Relaxed surfaces of Ba3Ti2O7 (I4/mmm)

Miller indices refer to the conventional cell with roughly a = 4.0 Å, c = 21.4 Å. A slab's termination, or an adsorbate's site, needn't be the most stable one. Unless it was free, the lattice is the bulk crystal's, which may come from another functional.

A (001) slab (3 Ba, 7 O and 2 Ti atoms), relaxed in r2SCAN+U with the first 2 atoms held:
12
Lattice="4.0072 0 0 0 4.0072 0 0 0 23.74" pbc="T T F"
O 0 0 11.87
Ba 2.004 2.004 11.87
O 0 0 7.921
Ba 2.004 2.004 7.962
Ti 0 0 9.828
O 2.004 0 9.84
O 0 2.004 9.84
Ti 0 0 13.912
O 2.004 0 13.9
O 0 2.004 13.9
O 0 0 15.819
Ba 2.004 2.004 15.778

A (211) slab (36 Ba, 84 O and 24 Ti atoms), relaxed in r2SCAN+U with the first 54 atoms held:
144
Lattice="11.0439 0 0 -4.3619 17.3818 0 0 0 26.5148" pbc="T T F"
O 2.315 0.581 11.303
O 0.134 9.272 11.303
Ba -0.727 4.437 11.472
Ba -2.908 13.128 11.472
O 7.275 8.293 11.64
O 5.094 16.983 11.64
Ba 6.53 3.486 11.799
Ba 4.349 12.177 11.799
O 3.837 2.811 12.032
O 1.656 11.501 12.032
Ti 1.961 2.34 12.195
O 0.861 6.683 12.196
Ti -0.22 11.031 12.195
O -1.32 15.374 12.196
O 0 1.848 12.364
O -2.181 10.539 12.364
Ti 9.083 1.356 12.534
O 8.002 5.703 12.533
Ti 6.902 10.047 12.534
O 5.821 14.394 12.533
O 7.207 0.885 12.697
O 5.026 9.576 12.697
Ba 4.514 0.209 12.93
Ba 2.333 8.9 12.93
O 1.588 4.094 13.089
O -0.593 12.785 13.089
Ba -1.454 7.95 13.257
Ba -3.635 16.64 13.257
O 8.729 3.114 13.426
O 6.548 11.805 13.426
Ba 5.803 6.999 13.585
Ba 3.622 15.69 13.585
O 3.11 6.323 13.818
O 0.929 15.014 13.818
O 2.315 1.505 13.981
Ti 1.234 5.853 13.981
O 0.134 10.196 13.981
Ti -0.947 14.543 13.981
O -0.727 5.36 14.15
O -2.908 14.051 14.15
O 9.456 0.525 14.319
Ti 8.356 4.868 14.32
O 7.275 9.216 14.319
Ti 6.175 13.559 14.32
O 6.48 4.398 14.482
O 4.299 13.088 14.482
Ba 3.787 3.722 14.715
Ba 1.606 12.413 14.715
O 0.861 7.607 14.874
O -1.32 16.297 14.874
Ba 0 2.771 15.043
Ba -2.181 11.462 15.043
O 8.002 6.627 15.212
O 5.821 15.318 15.212
O -1.722 12.745 7.506
O 2.505 3.743 7.862
Ba -3.259 14.869 7.88
O 6.702 10.316 8.007
O 8.643 1.396 8.164
Ba 5.996 5.211 8.346
Ba 3.676 13.859 8.279
O 1.231 13.13 8.534
O -0.672 3.44 8.661
O -2.071 17.087 8.743
Ti 1.059 4.114 8.814
O 0.196 8.497 8.751
Ti -0.585 13.001 8.787
Ti 8.44 2.892 9.044
O 5.112 15.957 9.002
O 6.477 2.774 9.067
O 7.215 7.299 9.056
Ti 5.978 11.472 9.062
O 6.202 13.303 9.087
Ba 3.772 1.911 9.199
O 4.144 11.333 9.156
Ba 1.667 10.485 9.32
Ba -2.18 9.44 9.382
Ba -0.011 0.863 9.542
O 1.003 5.779 9.524
O -1.257 14.523 9.569
Ba 7.274 0.007 9.837
O 8.065 4.795 9.808
Ba 5.131 8.507 10.017
Ti 0.586 7.603 10.224
O 1.579 3.14 10.349
O -0.66 11.814 10.265
Ti -1.525 16.356 10.345
O 0.287 16.805 10.332
O 2.466 8.087 10.371
O -3.688 15.634 10.526
Ti 7.837 6.54 10.612
O -1.442 7.061 10.591
O 8.74 2.173 10.741
Ti 5.499 15.395 10.71
O 5.563 5.932 10.765
O 6.549 10.928 10.755
O 3.642 14.565 10.767
Ba 3.05 5.46 11.211
Ba 0.97 14.162 11.248
Ba 7.267 1.748 15.304
Ba 4.985 10.428 15.267
O 4.754 1.276 15.75
O 2.313 10.025 15.748
O 1.577 5.036 15.774
Ti 0.456 9.195 15.805
O -0.594 13.662 15.76
O 0.715 0.147 15.924
Ti 2.48 0.669 15.903
O -1.401 8.956 15.989
O 3.489 16.503 16.144
O 8.738 4.068 16.165
O 5.668 7.785 16.183
Ti 7.48 8.234 16.17
O 6.615 12.776 16.25
Ti 5.369 16.987 16.291
Ba 0.824 16.083 16.498
O 2.252 2.413 16.706
Ba 3.043 7.201 16.678
O 7.212 10.067 16.946
O 9.314 1.429 16.991
Ba -0.716 6.345 16.972
Ba -2.909 15.15 17.133
Ba 4.288 14.105 17.195
Ba 6.545 5.297 17.316
O 3.84 4.435 17.448
O -0.247 11.287 17.428
O 1.811 13.256 17.359
Ti 1.877 4.316 17.471
O 0.843 8.633 17.513
Ti -0.023 13.118 17.452
O -1.26 17.291 17.458
Ti 9.258 3.094 17.7
Ti 6.54 11.589 17.727
O 8.026 7.503 17.771
O 5.759 16.093 17.763
O -0.055 3.768 17.853
O 4.724 11.46 17.981
Ba 4.321 1.997 18.169
Ba 2.279 10.731 18.235
O 1.674 5.812 18.351
O -0.747 14.274 18.508
Ba -1.83 9.721 18.634
O 7.812 3.465 18.653
O 7.677 11.845 19.008

A (310) slab (27 Ba, 63 O and 18 Ti atoms), relaxed in r2SCAN+U with the first 40 atoms held:
108
Lattice="12.4131 0 0 5.945 10.8968 0 0 0 27.2047" pbc="T T F"
O 1.412 1.575 11.702
O 7.12 4.963 11.702
O 10.591 7.024 11.702
O 16.299 10.411 11.702
Ba 4.016 0.91 12.335
O 6.412 2.332 12.335
Ti 8.081 3.323 12.335
O 9.826 4.359 12.335
Ti 11.57 5.394 12.335
O 13.24 6.385 12.335
Ba 15.636 7.807 12.335
Ba 6.592 9.807 12.335
O 9.06 1.694 12.969
O 12.532 3.755 12.969
O 5.826 7.142 12.969
O 9.298 9.203 12.969
Ti 10.022 0.054 13.602
O 11.766 1.09 13.602
Ti 13.511 2.125 13.602
O 2.767 3.116 13.602
Ba 5.163 4.538 13.602
Ba 8.532 6.538 13.602
Ba 11.901 8.538 13.602
O 14.297 9.96 13.602
O 2.059 0.485 14.236
O 7.767 3.873 14.236
O 11.238 5.934 14.236
O 16.946 9.322 14.236
Ba 7.104 1.269 14.87
Ba 10.473 3.269 14.87
Ba 13.842 5.269 14.87
O 3.825 6.691 14.87
Ti 5.494 7.682 14.87
O 7.239 8.717 14.87
Ti 8.983 9.753 14.87
O 10.653 10.744 14.87
O 9.707 0.604 15.503
O 13.179 2.665 15.503
O 6.473 6.053 15.503
O 9.945 8.113 15.503
O 8.332 3.387 7.804
O 11.283 4.957 7.774
O 17.053 9.122 8.018
Ba 3.847 6.784 8.52
Ti 8.411 1.933 8.723
Ti 12.585 4.382 8.731
Ba 7.143 8.677 8.656
Ba 10.591 10.732 8.66
O 6.758 1.164 8.835
O 14.016 5.523 8.767
O 9.74 0.627 9.094
O 13.163 2.612 9.141
O 6.428 6.093 9.197
O 9.95 8.157 9.194
Ba 9.195 5.362 9.453
Ti 16.538 9.853 9.548
O 3.407 1.884 9.693
Ba 5.79 3.53 9.741
O 6.07 10.872 9.736
Ba 12.525 7.503 9.763
O 14.967 8.779 9.827
Ti 1.642 1.104 9.942
O 8.611 10.296 10.288
O 8.448 2.754 10.429
O 11.878 4.81 10.43
O 5.221 8.2 10.471
O 4.433 5.553 11.044
Ti 6.127 6.588 10.998
O 7.909 7.637 11.019
Ti 9.613 8.57 10.986
O 11.32 9.699 11.017
Ba 11.078 2.105 11.07
Ba 14.585 4.216 11.146
Ba 7.753 0.05 11.153
Ba 0.041 0.075 16.135
Ba 3.366 2.13 16.052
Ba 14.892 8.86 16.058
O 5.745 3.377 16.188
Ti 7.452 4.507 16.219
O 9.156 5.439 16.186
Ti 10.937 6.488 16.207
O 12.631 7.523 16.161
O 11.844 4.876 16.734
O 5.186 8.266 16.774
O 8.616 10.322 16.776
O 8.453 2.78 16.917
Ti 9.477 1.075 17.263
O 14.511 4.297 17.378
Ba 4.54 5.573 17.442
O 7.713 0.295 17.511
O 10.994 2.204 17.469
Ba 11.275 9.546 17.464
Ti 12.94 3.223 17.657
Ba 7.869 7.714 17.752
O 7.115 4.919 18.01
O 10.636 6.983 18.008
O 1.38 1.553 18.111
O 16.314 10.464 18.064
O 4.361 1.016 18.37
O 15.461 7.553 18.437
Ti 2.709 0.247 18.482
Ba 6.474 2.344 18.545
Ba 9.921 4.4 18.549
Ti 16.892 8.694 18.474
Ba 13.217 6.292 18.685
O 12.425 3.954 19.187
O 5.781 8.119 19.431
O 8.732 9.69 19.401

A (110) slab (12 Ba, 28 O and 8 Ti atoms), relaxed in r2SCAN+U with the first 20 atoms held:
48
Lattice="5.667 0 0 -2.8335 10.6743 0 0 0 27.1341" pbc="T T F"
Ba 0 0 12.15
O 2.834 0 12.15
Ti 2.834 2.029 12.15
Ba 0 3.918 12.15
O 2.834 3.97 12.15
O 0 6.704 12.15
Ba 2.834 6.757 12.15
Ti 0 8.646 12.15
O 1.417 2.019 13.567
O 4.25 2.019 13.567
O -1.417 8.656 13.567
O 1.417 8.656 13.567
O 0 0 14.984
Ba 2.834 0 14.984
Ti 0 2.029 14.984
Ba 2.834 3.918 14.984
O 0 3.97 14.984
O 2.834 6.704 14.984
Ba 0 6.757 14.984
Ti 2.834 8.646 14.984
O 1.556 2.066 8.174
O 1.277 8.608 8.174
O 0 0 9.274
Ba 2.834 0 9.256
O -0.136 3.904 9.342
Ba 2.873 3.984 9.279
Ba -0.04 6.69 9.279
O 2.97 6.77 9.342
Ti 0.252 2.014 9.359
Ti 2.582 8.66 9.359
O 4.085 1.976 10.646
O -1.252 8.698 10.646
O 1.332 2.03 10.842
O 1.501 8.645 10.842
O 4.166 2.03 16.292
O -1.332 8.645 16.292
O 1.252 1.976 16.488
O 1.582 8.698 16.488
Ti 3.085 2.014 17.775
O 2.697 3.904 17.792
O 0.136 6.77 17.792
Ti -0.252 8.66 17.775
Ba 0 0 17.878
O 2.834 0 17.86
Ba 0.04 3.984 17.856
Ba 2.794 6.69 17.856
O 4.39 2.066 18.96
O -1.556 8.608 18.96

A (211) slab (18 Ba, 42 O and 12 Ti atoms), relaxed in r2SCAN+U with the first 28 atoms held:
72
Lattice="8.9604 0 0 2.6881 10.7118 0 0 0 26.3459" pbc="T T F"
Ba 4.48 4.279 11.144
O 8.96 2.386 11.303
Ba 4.48 0.375 11.472
O 2.688 9.075 11.64
Ba 7.168 7.183 11.799
O 7.168 4.406 12.032
O 2.688 2.461 12.196
Ti 7.168 2.471 12.195
O 7.168 0.45 12.364
Ti 9.856 9.14 12.534
O 5.376 9.15 12.533
O 9.856 7.205 12.697
Ba 9.856 4.429 12.93
O 5.376 2.536 13.089
Ba 0.896 0.525 13.257
O 8.064 9.225 13.426
Ba 3.584 7.332 13.585
O 3.584 4.556 13.818
Ti 3.584 2.621 13.981
O 8.064 2.611 13.981
O 3.584 0.6 14.15
Ti 6.272 9.29 14.32
O 10.752 9.3 14.319
O 6.272 7.355 14.482
Ba 6.272 4.579 14.715
O 1.792 2.686 14.874
Ba 6.272 0.675 15.043
O 4.48 9.375 15.212
O 5.19 1.37 7.437
Ba 2.671 0.427 7.851
O 9.732 8.865 8.03
Ba 5.38 6.945 8.261
O 5.544 4.337 8.432
Ti 5.183 2.548 8.7
O 0.858 2.101 8.76
O 6.626 9.184 8.782
Ti 8.315 8.532 8.984
O 3.72 8.838 9.019
O 8.028 6.72 9.162
Ba 8.15 4.117 9.274
Ba 8.103 0.189 9.523
O 3.553 2.275 9.511
Ba 1.913 7.007 9.948
O 6.331 2.209 10.18
O 1.745 4.338 10.303
Ti 1.715 2.456 10.378
O 1.906 0.209 10.507
O 4.676 7.063 10.739
O 8.921 9.024 10.686
Ti 4.327 9.079 10.766
Ba 9.05 7.458 15.361
O 4.492 2.759 15.717
O 8.868 4.895 15.704
O 9.004 0.726 15.905
Ti 8.912 2.585 15.929
O 2.775 7.411 16.129
O 7.182 9.453 16.105
Ti 2.779 9.333 16.319
Ba 2.617 4.698 16.566
O 7.176 2.755 16.68
O 9.86 9.401 16.986
Ba 2.49 0.896 17.152
Ba 5.391 7.599 17.286
Ti 5.204 2.877 17.446
O 5.643 4.781 17.425
O 0.821 2.989 17.473
Ti 8.208 9.737 17.669
O 5.278 0.869 17.829
O 3.753 9.476 17.778
Ba 8.065 4.685 18.181
O 3.717 3.068 18.312
O 7.538 8.39 18.59

A (314) slab (27 Ba, 63 O and 18 Ti atoms), relaxed in r2SCAN+U with the first 38 atoms held:
108
Lattice="11.0439 0 0 1.454 12.5882 0 0 0 26.6005" pbc="T T F"
Ti 0.507 2.493 11.303
Ti 8.356 11.791 11.599
Ba 3.06 8.576 11.739
O 2.383 2.276 11.752
O 0.134 0.622 11.917
O 0.861 6.916 11.917
Ba 9.59 5.27 12.067
O 10.317 11.564 12.067
O 7.275 3.624 12.217
O 8.002 9.918 12.217
Ba 5.076 1.965 12.395
O 5.753 8.265 12.383
Ti 12.278 11.338 12.536
Ti 7.629 8.048 12.832
Ba 2.333 4.833 12.972
O 3.11 11.121 12.984
O 11.177 3.174 13.15
O 11.904 9.468 13.15
Ba 8.863 1.528 13.3
O 9.59 7.822 13.3
O 7.275 6.176 13.45
O 8.002 12.47 13.45
O 5.026 4.522 13.616
Ba 5.803 10.81 13.628
Ti 11.551 7.595 13.769
Ti 6.902 4.305 14.065
Ba 1.606 1.09 14.205
O 2.383 7.378 14.217
O 11.177 5.725 14.383
O 11.904 12.019 14.383
O 8.863 4.079 14.533
Ba 9.59 10.373 14.533
O 6.548 2.433 14.683
O 7.275 8.727 14.683
O 4.299 0.779 14.849
Ba 5.076 7.067 14.861
Ti 10.824 3.852 15.002
Ti 6.175 0.562 15.297
O 8.438 11.052 6.961
O 11.306 10.469 8.037
Ba 3.766 7.096 8.128
Ti 9.39 10.177 8.067
O 1.69 5.47 8.279
Ba 6.013 0.605 8.374
Ba 10.273 3.859 8.476
O 8.758 8.467 8.474
O 3.697 1.008 8.58
O 8.123 2.267 8.625
O 3.573 9.766 8.699
O 6.432 7.005 8.849
Ti 1.775 9.811 8.955
Ba 3.093 3.258 9.191
Ti 8.217 6.734 9.28
O 1.499 8.105 9.358
O 0.737 1.904 9.52
O 10.295 6.352 9.535
Ba 9.589 0.302 9.686
O 8.035 4.885 9.658
O 8.873 11 9.669
Ba 6.52 9.515 9.828
Ti 1.17 6.098 9.898
O 5.743 3.165 9.981
Ti 7.563 2.965 10.209
Ba 3.877 12.439 10.243
O 3.201 6.197 10.438
O 1.589 10.649 10.576
O 0.895 4.396 10.692
O 7.285 0.99 10.943
O 9.606 2.797 10.87
Ba 10.311 8.902 10.946
O 8.034 7.388 10.989
Ba 5.743 5.617 11.148
O 6.524 11.871 11.094
O 1.612 3.772 15.506
Ba 2.393 10.026 15.452
O 11.146 8.255 15.611
O 8.12 0.258 15.731
O 10.441 2.065 15.657
Ba 8.869 6.741 15.655
O 7.241 11.247 15.908
O 6.547 4.994 16.024
O 4.935 9.446 16.163
Ti 10.163 0.09 16.391
Ba 4.259 3.204 16.358
O 2.393 12.479 16.619
Ti 6.966 9.545 16.703
Ba 1.616 6.128 16.773
Ba 8.137 2.753 16.915
O 10.307 4.644 16.931
O 11.145 10.758 16.942
O 5.945 1.151 17.081
O 8.885 9.292 17.066
O 6.637 7.539 17.242
Ti 10.963 8.909 17.32
Ba 5.043 12.385 17.41
Ti 6.361 5.832 17.645
O 1.704 8.638 17.752
O 4.563 5.877 17.901
O 9.603 0.788 17.975
O 2.985 2.047 18.021
O 10.422 7.177 18.126
Ba 8.907 11.785 18.124
Ba 0.669 2.45 18.227
O 6.446 10.173 18.322
Ti 9.79 5.466 18.534
Ba 4.37 8.547 18.473
O 7.873 5.174 18.563
O 10.742 4.591 19.64

A (312) slab (27 Ba, 63 O and 18 Ti atoms), relaxed in r2SCAN+U with the first 39 atoms held:
108
Lattice="11.0439 0 0 -2.908 12.3337 0 0 0 26.886" pbc="T T F"
Ti 8.356 0.668 11.436
O 10.317 1.131 11.675
Ba 8.863 7.297 11.675
Ti 1.234 1.593 11.914
O 3.11 2.035 12.143
O 7.275 4.97 12.066
Ba 1.606 8.19 12.137
O 5.821 11.137 12.066
Ba 5.803 2.67 12.472
O 0.134 5.89 12.542
O 4.299 8.825 12.465
O -1.32 12.057 12.542
Ti 6.175 9.268 12.694
Ba 9.59 3.563 12.933
O 8.136 9.73 12.933
Ti -0.947 10.192 13.173
O 8.002 1.236 13.325
O 6.548 7.403 13.325
Ba 2.333 4.456 13.395
O 0.929 10.635 13.401
O 5.026 5.091 13.724
Ba 3.622 11.27 13.73
O 0.861 2.156 13.801
O -0.593 8.323 13.801
Ti 6.902 5.533 13.953
O 8.863 5.995 14.192
Ba 7.409 12.162 14.192
Ti -0.22 6.458 14.431
O 7.275 3.668 14.583
O 5.821 9.835 14.583
Ba 3.06 0.721 14.654
O 1.656 6.9 14.66
O 5.753 1.356 14.982
Ba 4.349 7.535 14.988
O 0.134 4.588 15.059
O -1.32 10.755 15.059
Ti 7.629 1.799 15.211
O 9.59 2.261 15.45
Ba 8.136 8.428 15.45
O 1.112 1.219 7.369
O 0.247 8.27 7.695
Ba 9.557 6.258 7.981
Ti 2.274 0.4 8.348
Ba 2.394 7.087 8.333
O 8.081 3.712 8.399
O 8.127 8.602 8.368
O 3.947 1.135 8.498
O 4.935 7.998 8.569
Ba 6.536 1.591 8.695
O 0.859 4.889 8.774
O -0.59 10.887 8.757
Ba 10.379 2.384 9.089
Ti 6.694 7.896 9.086
Ti 0.075 9.142 9.238
O 7.238 6.204 9.518
O 8.648 0.141 9.63
Ba 3.039 3.391 9.607
O 1.823 9.438 9.68
O 1.598 0.974 10.024
O 5.724 3.817 10.006
Ti 7.596 4.28 10.049
Ba 4.346 10.219 9.959
O 0.032 7.235 10.062
O 9.617 4.895 10.365
Ba 8.16 10.995 10.392
Ti 0.459 5.356 10.549
O 2.446 5.839 10.824
O 6.553 8.732 10.763
O 8.001 2.53 10.853
Ba 0.929 11.91 10.992
O 6.418 0.23 11.232
O 0.883 3.427 11.211
O -0.642 9.636 11.244
Ba 5.037 6.291 11.271
Ti 0.509 2.674 15.76
O 7.953 0.046 15.885
O 6.508 6.064 15.868
Ba 0.871 9.368 15.867
O 2.485 3.188 15.958
Ba 4.938 3.866 16.138
O 3.478 9.918 16.242
O 0.862 0.892 16.252
O -0.634 7.017 16.305
Ti 5.527 10.392 16.621
O 7.325 10.914 16.688
Ba 9.022 4.726 16.823
O 5.771 8.517 17.123
O 0.245 11.873 17.125
Ti -1.589 11.224 17.158
Ba 1.562 5.51 17.318
Ba 2.844 12.272 17.393
O 7.358 2.366 17.483
O 0.19 3.174 17.543
Ti 6.265 6.724 17.575
O -1.33 9.449 17.593
O 4.309 6.364 17.715
Ba 9.716 0.773 17.929
O 7.962 7.095 17.993
Ti -0.745 7.599 18.095
O 1.058 8.045 18.218
O 4.937 10.997 18.259
Ba 2.29 1.733 18.391
O 6.468 4.795 18.479
Ba 3.548 8.657 18.614
O -2.036 12.076 18.693
O 4.962 2.357 18.85
O -0.651 6 18.818
Ti 6.528 3.11 18.874
